Relaxed surfaces of CaSiO3 (C2/c)

Miller indices refer to the conventional cell with roughly a = 11.8 Å, b = 6.9 Å, c = 10.5 Å, beta = 111.2°. A slab's termination, or an adsorbate's site, needn't be the most stable one. Unless it was free, the lattice is the bulk crystal's, which may come from another functional.

A (10-1) slab (18 Ca, 54 O and 18 Si atoms), relaxed in r2SCAN:
90
Lattice="6.8462 0 0 0 12.6453 0 0 0 29.3204" pbc="T T F"
O 5.89 4.969 7.651
O 4.379 11.292 7.651
Ca 5.312 0.402 8.69
Ca 4.958 6.724 8.69
Si 6.422 4.038 8.793
Si 3.847 10.361 8.793
O 1.235 4.059 9.002
O 2.188 10.382 9.002
O 6.076 2.494 9.07
O 4.193 8.817 9.07
O 2.935 6.161 9.278
O 0.488 12.484 9.278
Si 2.249 4.911 9.982
Si 1.174 11.234 9.982
Ca 1.541 1.827 10.115
Ca 1.882 8.15 10.115
O 5.845 4.789 10.213
O 4.424 11.112 10.213
O 4.071 0.984 10.75
O 3.004 3.758 10.791
O 6.198 7.307 10.75
O 0.419 10.081 10.791
O 1.317 5.677 11.143
O 2.106 11.999 11.143
Si 6.526 5.833 11.292
Si 3.743 12.156 11.292
Ca 4.968 2.975 11.51
Ca 5.301 9.298 11.51
O 0.57 2.246 12.075
O 2.853 8.568 12.075
O 6.202 5.231 12.729
O 4.067 11.553 12.729
Ca 1.732 4.395 13.183
Ca 1.691 10.717 13.183
Si 0.271 1.492 13.452
Si 3.152 7.814 13.452
O 5.468 1.574 13.648
O 4.802 7.897 13.648
O 3.752 3.507 13.729
O 6.517 9.83 13.729
O 0.681 0.007 13.824
O 2.742 6.329 13.824
O 0.914 2.437 14.66
Si 4.461 2.437 14.66
Ca 5.135 5.599 14.66
O 2.509 8.76 14.66
Si 5.808 8.76 14.66
Ca 5.135 11.921 14.66
O 0.681 4.868 15.497
O 2.742 11.191 15.497
O 3.752 1.367 15.592
O 6.517 7.69 15.592
O 5.468 3.301 15.673
O 4.802 9.623 15.673
Si 0.271 3.383 15.869
Si 3.152 9.706 15.869
Ca 1.732 0.48 16.137
Ca 1.691 6.803 16.137
O 4.067 5.967 16.591
O 6.202 12.29 16.591
O 0.57 2.629 17.246
O 2.853 8.952 17.246
Ca 4.968 1.9 17.81
Ca 5.301 8.222 17.81
Si 3.743 5.364 18.028
Si 6.526 11.687 18.028
O 2.106 5.521 18.177
O 1.317 11.844 18.177
O 3.004 1.116 18.529
O 0.419 7.439 18.529
O 4.071 3.891 18.57
O 6.198 10.213 18.57
O 5.845 0.086 19.108
O 4.424 6.408 19.108
Ca 1.541 3.048 19.205
Ca 1.882 9.37 19.205
Si 1.174 6.286 19.338
Si 2.249 12.609 19.338
O 0.488 5.037 20.043
O 2.935 11.359 20.043
O 1.235 0.816 20.319
O 6.076 2.381 20.25
O 2.188 7.138 20.319
O 4.193 8.703 20.25
Si 6.422 0.837 20.527
Si 3.847 7.159 20.527
Ca 5.312 4.473 20.63
Ca 4.958 10.796 20.63
O 4.379 6.228 21.67
O 5.89 12.551 21.67

A (11-1) slab (12 Ca, 36 O and 12 Si atoms), relaxed in r2SCAN:
60
Lattice="6.824 0 0 0.0925 10.5861 0 0 0 27.6572" pbc="T T F"
O 0.591 6.084 7.947
O 1.186 8.779 7.99
Ca 5.438 5.334 8.311
Si 1.42 7.309 8.531
O 3.055 6.973 8.778
O 5.945 3.595 9.51
Ca 6.697 9.726 9.45
O 4.613 9.009 9.711
Si 4.033 7.543 9.989
O 0.855 7.411 10.158
O 5.047 6.341 10.303
O 5.813 0.965 10.489
Si 5.445 2.52 10.557
O 3.794 2.522 10.761
Ca 3.466 0.026 11.118
Ca 0.076 5.347 11.297
O 3.137 7.778 11.38
Si 1.513 8.064 11.511
O 1.275 9.657 11.468
O 2.091 4.441 11.656
O 6.083 2.998 12.03
Si 2.794 3.059 11.976
O 2.059 1.723 12.461
O 1.037 7.129 12.705
Ca 0.101 0.713 12.831
Ca 3.427 6.009 12.987
O 4.508 10.372 13.099
O 3.797 3.434 13.272
Si 5.436 3.549 13.45
O 5.773 5.111 13.478
O 4.533 7.719 14.179
Si 4.87 9.281 14.208
O 6.51 9.396 14.385
O 5.798 2.458 14.558
Ca 6.879 6.821 14.67
Ca 3.289 1.531 14.826
O 2.446 5.701 14.952
O 1.331 0.52 15.196
O 4.224 9.832 15.627
Si 0.689 9.771 15.681
O 1.392 8.389 16.002
Si 1.969 4.766 16.146
O 2.207 3.173 16.189
O 0.345 5.052 16.277
Ca 3.406 7.483 16.36
Ca 6.748 2.218 16.539
O 6.513 10.308 16.897
Si 4.861 10.31 17.1
O 4.401 1.279 17.168
O 5.26 6.489 17.354
O 2.627 5.419 17.5
Si 6.273 5.287 17.668
O 5.693 3.821 17.946
O 4.361 9.235 18.147
Ca 3.609 3.104 18.207
O 0.427 5.857 18.879
Si 2.063 5.521 19.126
Ca 4.868 7.496 19.347
O 2.297 4.051 19.668
O 2.892 6.746 19.71
